Relaxed structures from a DFT study of CH2CC adsorbed on Ni/Si-terminated NiSi(111)

They can include metastable forms and reference structures, such as a clean host or a free molecule. Learned potentials proposed many of the starting structures, and made any amorphous part.

A slab (C3H2Ni42Si48), relaxed in rev-vdW-DF2 with the first 51 atoms held:
95
Lattice="12.2077 0 0 -3.6401 9.4845 0 0 0 22.5" pbc="T T F"
Si 10.925 0.632 6
Si 5.643 3.794 6
Si 0.36 6.955 6
Ni 10.224 2.833 6.214
Ni 4.942 5.995 6.214
Ni -0.341 9.156 6.214
Si 5.426 0.475 6.349
Si 0.144 3.637 6.349
Si 7.069 6.798 6.349
Si 1.746 1.488 6.425
Si 8.671 4.65 6.425
Si 3.389 7.811 6.425
Ni 3.874 2.291 6.56
Ni -1.409 5.453 6.56
Ni 5.516 8.614 6.56
Si 8.455 1.331 6.774
Si 3.172 4.492 6.774
Si -2.11 7.654 6.774
Ni 6.365 2.25 7.511
Ni 1.083 5.412 7.511
Ni 8.008 8.573 7.511
Ni -0.119 1.743 7.78
Ni 6.806 4.905 7.78
Ni 1.523 8.066 7.78
Si 9.998 2.662 8.517
Si 4.716 5.824 8.517
Si -0.567 8.985 8.517
Ni 2.372 1.702 8.731
Ni 9.297 4.863 8.731
Ni 4.015 8.025 8.731
Si 6.102 0.357 8.942
Si 4.499 2.505 8.866
Si 0.82 3.518 8.942
Si -0.783 5.667 8.866
Si 7.745 6.68 8.942
Si 6.142 8.828 8.866
Ni 8.229 1.16 9.077
Ni 2.947 4.321 9.077
Ni -2.336 7.483 9.077
Si 0.603 0.2 9.291
Si 7.528 3.361 9.291
Si 2.246 6.522 9.291
Ni 10.721 1.119 10.028
Ni 5.438 4.28 10.028
Ni 0.156 7.441 10.028
Ni 4.236 0.612 10.297
Ni -1.046 3.773 10.297
Ni 5.879 6.934 10.297
Si 2.147 1.531 11.033
Si 9.072 4.692 11.033
Si 3.789 7.854 11.033
Ni 6.721 0.569 11.234
Ni 1.43 3.728 11.288
Ni 8.357 6.898 11.27
Si 8.854 1.372 11.398
Si 3.586 4.488 11.416
Si -0.075 5.55 11.395
Si -1.703 7.681 11.422
Si 5.199 2.371 11.512
Si 6.793 8.705 11.49
Ni -3.26 9.471 11.544
Ni 7.327 3.214 11.622
Ni 2.059 6.341 11.571
Si -0.321 2.199 11.8
Si 6.62 5.41 11.783
Si 1.313 8.556 11.805
Ni 9.777 3.134 12.546
Ni 4.491 6.307 12.513
Ni -1.951 5.696 12.688
Ni -0.885 9.409 12.73
Ni 4.892 8.966 12.837
Ni 3.304 2.58 12.857
Si 6.524 0.302 13.623
Ni 0.586 5.629 13.566
Si 1.284 3.356 13.666
Si 8.053 6.848 13.705
Ni 7.29 8.993 13.729
Ni 5.744 2.571 13.768
Si 0.833 0.319 13.883
Ni 6.364 5.104 13.925
Si 2.656 6.443 13.934
Si 9.396 1.312 13.992
Ni -0.625 1.994 14.012
Si 4.195 4.408 14.033
Si -0.97 7.339 14.024
Ni 1.139 8.187 14.004
Si 7.894 3.291 14.142
Si 4.227 0.937 14.291
Si -0.996 4.199 14.268
Si 5.71 7.299 14.306
C 9.655 6.412 14.59
C 9.787 5.099 15.105
C 8.703 4.288 15.681
H 7.921 4.87 16.187
H 9.095 3.508 16.354

A slab (C3H2Ni42Si48), relaxed in rev-vdW-DF2 with the first 51 atoms held:
95
Lattice="12.2077 0 0 -3.6401 9.4845 0 0 0 22.5" pbc="T T F"
Si 10.925 0.632 6
Si 5.643 3.794 6
Si 0.36 6.955 6
Ni 10.224 2.833 6.214
Ni 4.942 5.995 6.214
Ni -0.341 9.156 6.214
Si 5.426 0.475 6.349
Si 0.144 3.637 6.349
Si 7.069 6.798 6.349
Si 1.746 1.488 6.425
Si 8.671 4.65 6.425
Si 3.389 7.811 6.425
Ni 3.874 2.291 6.56
Ni -1.409 5.453 6.56
Ni 5.516 8.614 6.56
Si 8.455 1.331 6.774
Si 3.172 4.492 6.774
Si -2.11 7.654 6.774
Ni 6.365 2.25 7.511
Ni 1.083 5.412 7.511
Ni 8.008 8.573 7.511
Ni -0.119 1.743 7.78
Ni 6.806 4.905 7.78
Ni 1.523 8.066 7.78
Si 9.998 2.662 8.517
Si 4.716 5.824 8.517
Si -0.567 8.985 8.517
Ni 2.372 1.702 8.731
Ni 9.297 4.863 8.731
Ni 4.015 8.025 8.731
Si 6.102 0.357 8.942
Si 4.499 2.505 8.866
Si 0.82 3.518 8.942
Si -0.783 5.667 8.866
Si 7.745 6.68 8.942
Si 6.142 8.828 8.866
Ni 8.229 1.16 9.077
Ni 2.947 4.321 9.077
Ni -2.336 7.483 9.077
Si 0.603 0.2 9.291
Si 7.528 3.361 9.291
Si 2.246 6.522 9.291
Ni 10.721 1.119 10.028
Ni 5.438 4.28 10.028
Ni 0.156 7.441 10.028
Ni 4.236 0.612 10.297
Ni -1.046 3.773 10.297
Ni 5.879 6.934 10.297
Si 2.147 1.531 11.033
Si 9.072 4.692 11.033
Si 3.789 7.854 11.033
Ni 6.714 0.572 11.23
Ni 8.36 6.9 11.23
Ni 1.435 3.729 11.281
Si 8.845 1.376 11.389
Si 3.586 4.519 11.419
Si -0.084 5.546 11.409
Si -1.702 7.686 11.408
Si 5.181 2.378 11.484
Si 6.78 8.715 11.484
Ni 7.311 3.234 11.63
Ni 2.042 6.347 11.576
Ni -3.269 9.466 11.556
Si -0.316 2.203 11.811
Si 6.624 5.427 11.834
Si 1.306 8.559 11.805
Ni 9.795 3.127 12.499
Ni 4.505 6.335 12.546
Ni -1.959 5.691 12.692
Ni -0.893 9.424 12.721
Ni 3.291 2.602 12.849
Ni 4.878 8.993 12.831
Si 6.495 0.302 13.621
Ni 0.549 5.645 13.604
Si 8.039 7.026 13.565
Ni 5.685 2.571 13.727
Si 1.272 3.402 13.661
Ni 7.27 9.104 13.732
Si 0.844 0.423 13.869
Si 2.633 6.446 13.934
Si 9.403 1.35 14.037
Ni -0.634 2.061 14.039
Si 7.834 3.141 13.993
Si 4.209 4.425 14.025
Ni 6.402 5.151 14.038
Si -0.981 7.384 13.999
Ni 1.127 8.203 14.003
Si 4.189 0.947 14.309
Si -1.067 4.23 14.318
Si 5.706 7.392 14.334
C 9.596 6.532 14.489
C 9.624 5.188 14.908
C 8.383 4.478 15.339
H 7.608 5.202 15.705
H 8.561 3.813 16.203

A slab (C3H2Ni42Si48), relaxed in rev-vdW-DF2 with the first 51 atoms held:
95
Lattice="12.2077 0 0 -3.6401 9.4845 0 0 0 22.5" pbc="T T F"
Si 10.925 0.632 6
Si 5.643 3.794 6
Si 0.36 6.955 6
Ni 10.224 2.833 6.214
Ni 4.942 5.995 6.214
Ni -0.341 9.156 6.214
Si 5.426 0.475 6.349
Si 0.144 3.637 6.349
Si 7.069 6.798 6.349
Si 1.746 1.488 6.425
Si 8.671 4.65 6.425
Si 3.389 7.811 6.425
Ni 3.874 2.291 6.56
Ni -1.409 5.453 6.56
Ni 5.516 8.614 6.56
Si 8.455 1.331 6.774
Si 3.172 4.492 6.774
Si -2.11 7.654 6.774
Ni 6.365 2.25 7.511
Ni 1.083 5.412 7.511
Ni 8.008 8.573 7.511
Ni -0.119 1.743 7.78
Ni 6.806 4.905 7.78
Ni 1.523 8.066 7.78
Si 9.998 2.662 8.517
Si 4.716 5.824 8.517
Si -0.567 8.985 8.517
Ni 2.372 1.702 8.731
Ni 9.297 4.863 8.731
Ni 4.015 8.025 8.731
Si 6.102 0.357 8.942
Si 4.499 2.505 8.866
Si 0.82 3.518 8.942
Si -0.783 5.667 8.866
Si 7.745 6.68 8.942
Si 6.142 8.828 8.866
Ni 8.229 1.16 9.077
Ni 2.947 4.321 9.077
Ni -2.336 7.483 9.077
Si 0.603 0.2 9.291
Si 7.528 3.361 9.291
Si 2.246 6.522 9.291
Ni 10.721 1.119 10.028
Ni 5.438 4.28 10.028
Ni 0.156 7.441 10.028
Ni 4.236 0.612 10.297
Ni -1.046 3.773 10.297
Ni 5.879 6.934 10.297
Si 2.147 1.531 11.033
Si 9.072 4.692 11.033
Si 3.789 7.854 11.033
Ni 6.715 0.567 11.233
Ni 1.429 3.719 11.259
Ni 8.335 6.882 11.347
Si 8.841 1.358 11.393
Si 3.575 4.482 11.415
Si -0.075 5.543 11.424
Si -1.706 7.687 11.388
Si 5.182 2.369 11.511
Si 6.805 8.712 11.455
Ni 0.386 0.006 11.574
Ni 7.319 3.199 11.633
Ni 2.039 6.326 11.578
Si -0.315 2.218 11.767
Si 6.577 5.386 11.806
Si 1.324 8.546 11.789
Ni 4.454 6.284 12.535
Ni 9.767 3.097 12.555
Ni -0.799 9.464 12.57
Ni -1.947 5.762 12.703
Ni 4.911 8.931 12.809
Ni 3.279 2.605 12.864
Si 6.538 0.284 13.62
Si 1.226 3.43 13.663
Ni 0.427 5.665 13.674
Ni 7.375 8.847 13.7
Ni 5.716 2.523 13.764
Si 0.948 0.101 13.924
Ni -0.527 1.849 13.938
Si 2.551 6.356 13.945
Si 8.5 6.871 13.857
Si 9.488 1.19 13.971
Ni 6.295 5.062 13.982
Si -1.059 7.516 13.969
Ni 1.135 8.18 13.982
Si 4.142 4.392 14.064
Si 5.833 7.266 14.118
Si 7.854 3.093 14.19
Si -1.163 4.116 14.241
Si 4.193 0.908 14.267
C 8.027 5.33 14.806
C 8.682 4.298 15.39
C 10.061 4.253 15.922
H -1.855 5.183 16.434
H 10.268 3.386 16.563

A slab (C3H2Ni42Si48), relaxed in rev-vdW-DF2 with the first 51 atoms held:
95
Lattice="12.2077 0 0 -3.6401 9.4845 0 0 0 22.5" pbc="T T F"
Si 10.925 0.632 6
Si 5.643 3.794 6
Si 0.36 6.955 6
Ni 10.224 2.833 6.214
Ni 4.942 5.995 6.214
Ni -0.341 9.156 6.214
Si 5.426 0.475 6.349
Si 0.144 3.637 6.349
Si 7.069 6.798 6.349
Si 1.746 1.488 6.425
Si 8.671 4.65 6.425
Si 3.389 7.811 6.425
Ni 3.874 2.291 6.56
Ni -1.409 5.453 6.56
Ni 5.516 8.614 6.56
Si 8.455 1.331 6.774
Si 3.172 4.492 6.774
Si -2.11 7.654 6.774
Ni 6.365 2.25 7.511
Ni 1.083 5.412 7.511
Ni 8.008 8.573 7.511
Ni -0.119 1.743 7.78
Ni 6.806 4.905 7.78
Ni 1.523 8.066 7.78
Si 9.998 2.662 8.517
Si 4.716 5.824 8.517
Si -0.567 8.985 8.517
Ni 2.372 1.702 8.731
Ni 9.297 4.863 8.731
Ni 4.015 8.025 8.731
Si 6.102 0.357 8.942
Si 4.499 2.505 8.866
Si 0.82 3.518 8.942
Si -0.783 5.667 8.866
Si 7.745 6.68 8.942
Si 6.142 8.828 8.866
Ni 8.229 1.16 9.077
Ni 2.947 4.321 9.077
Ni -2.336 7.483 9.077
Si 0.603 0.2 9.291
Si 7.528 3.361 9.291
Si 2.246 6.522 9.291
Ni 10.721 1.119 10.028
Ni 5.438 4.28 10.028
Ni 0.156 7.441 10.028
Ni 4.236 0.612 10.297
Ni -1.046 3.773 10.297
Ni 5.879 6.934 10.297
Si 2.147 1.531 11.033
Si 9.072 4.692 11.033
Si 3.789 7.854 11.033
Ni 1.443 3.727 11.209
Ni 6.709 0.558 11.271
Ni 8.349 6.894 11.278
Si 3.567 4.505 11.379
Si -1.705 7.64 11.409
Si 6.811 8.703 11.431
Si 8.852 1.335 11.473
Si 5.15 2.375 11.495
Ni 7.303 3.135 11.53
Si -0.072 5.531 11.525
Ni 0.392 0.008 11.58
Ni 2.055 6.364 11.61
Si -0.313 2.235 11.785
Si 6.641 5.355 11.771
Si 1.32 8.556 11.811
Ni 4.546 6.252 12.42
Ni -0.825 9.457 12.516
Ni 9.725 3.098 12.709
Ni 3.256 2.67 12.843
Ni 4.943 8.875 12.814
Ni -1.962 5.731 12.859
Si 6.288 0.5 13.645
Si 1.269 3.486 13.602
Ni 7.43 8.734 13.622
Ni 5.633 2.658 13.744
Si 8.213 6.498 13.653
Si 7.77 3.431 13.844
Ni 0.522 5.759 13.774
Si 0.959 0.035 13.946
Ni -0.415 1.87 13.973
Si 4.102 4.53 14.007
Ni 6.318 5.103 13.968
Si 2.735 6.634 14.03
Ni 0.996 8.269 13.959
Si 9.693 1.105 14.075
Si -1.13 7.541 14.052
Si 3.993 0.991 14.32
Si -1.014 4.102 14.297
Si 5.854 7.231 14.318
C 4.119 7.876 14.622
C 3.972 9.28 14.748
C 8.532 0.674 15.545
H 8.015 1.524 16.012
H 9.106 0.117 16.302

A slab (C3H2Ni42Si48), relaxed in rev-vdW-DF2 with the first 51 atoms held:
95
Lattice="12.2077 0 0 -3.6401 9.4845 0 0 0 22.5" pbc="T T F"
Si 10.925 0.632 6
Si 5.643 3.794 6
Si 0.36 6.955 6
Ni 10.224 2.833 6.214
Ni 4.942 5.995 6.214
Ni -0.341 9.156 6.214
Si 5.426 0.475 6.349
Si 0.144 3.637 6.349
Si 7.069 6.798 6.349
Si 1.746 1.488 6.425
Si 8.671 4.65 6.425
Si 3.389 7.811 6.425
Ni 3.874 2.291 6.56
Ni -1.409 5.453 6.56
Ni 5.516 8.614 6.56
Si 8.455 1.331 6.774
Si 3.172 4.492 6.774
Si -2.11 7.654 6.774
Ni 6.365 2.25 7.511
Ni 1.083 5.412 7.511
Ni 8.008 8.573 7.511
Ni -0.119 1.743 7.78
Ni 6.806 4.905 7.78
Ni 1.523 8.066 7.78
Si 9.998 2.662 8.517
Si 4.716 5.824 8.517
Si -0.567 8.985 8.517
Ni 2.372 1.702 8.731
Ni 9.297 4.863 8.731
Ni 4.015 8.025 8.731
Si 6.102 0.357 8.942
Si 4.499 2.505 8.866
Si 0.82 3.518 8.942
Si -0.783 5.667 8.866
Si 7.745 6.68 8.942
Si 6.142 8.828 8.866
Ni 8.229 1.16 9.077
Ni 2.947 4.321 9.077
Ni -2.336 7.483 9.077
Si 0.603 0.2 9.291
Si 7.528 3.361 9.291
Si 2.246 6.522 9.291
Ni 10.721 1.119 10.028
Ni 5.438 4.28 10.028
Ni 0.156 7.441 10.028
Ni 4.236 0.612 10.297
Ni -1.046 3.773 10.297
Ni 5.879 6.934 10.297
Si 2.147 1.531 11.033
Si 9.072 4.692 11.033
Si 3.789 7.854 11.033
Ni 6.733 0.559 11.221
Ni 1.423 3.714 11.272
Ni 8.327 6.898 11.317
Si 8.864 1.339 11.426
Si 3.58 4.466 11.42
Si -0.068 5.548 11.395
Si -1.713 7.683 11.39
Si 5.178 2.363 11.483
Si 6.828 8.714 11.467
Ni 7.317 3.178 11.633
Ni 2.054 6.317 11.563
Ni -3.242 9.48 11.557
Si -0.333 2.208 11.79
Si 6.614 5.372 11.8
Si 1.348 8.544 11.779
Ni 4.467 6.266 12.53
Ni 9.769 3.115 12.579
Ni -0.789 9.451 12.575
Ni -1.94 5.753 12.658
Ni 3.265 2.566 12.855
Ni 4.979 8.896 12.857
Si 6.562 0.229 13.602
Ni 0.478 5.655 13.606
Ni 5.691 2.446 13.704
Si 1.226 3.437 13.664
Ni 7.499 8.839 13.731
Si 1 0.364 13.842
Si 2.592 6.361 13.922
Si -0.96 7.482 13.922
Si 9.502 1.185 14.026
Ni -0.568 1.949 14.001
Si 7.834 3.053 14.049
Ni 6.237 4.955 13.959
Si 6.099 7.138 13.951
Ni 1.18 8.159 13.978
Si 4.092 4.342 14.053
Si 4.199 0.863 14.289
Si -1.185 4.213 14.27
Si 8.914 7.13 14.29
C 7.872 4.731 14.845
C 8.9 5.51 15.274
C 10.133 4.88 15.868
H -1.407 5.589 16.378
H 9.865 4.068 16.559
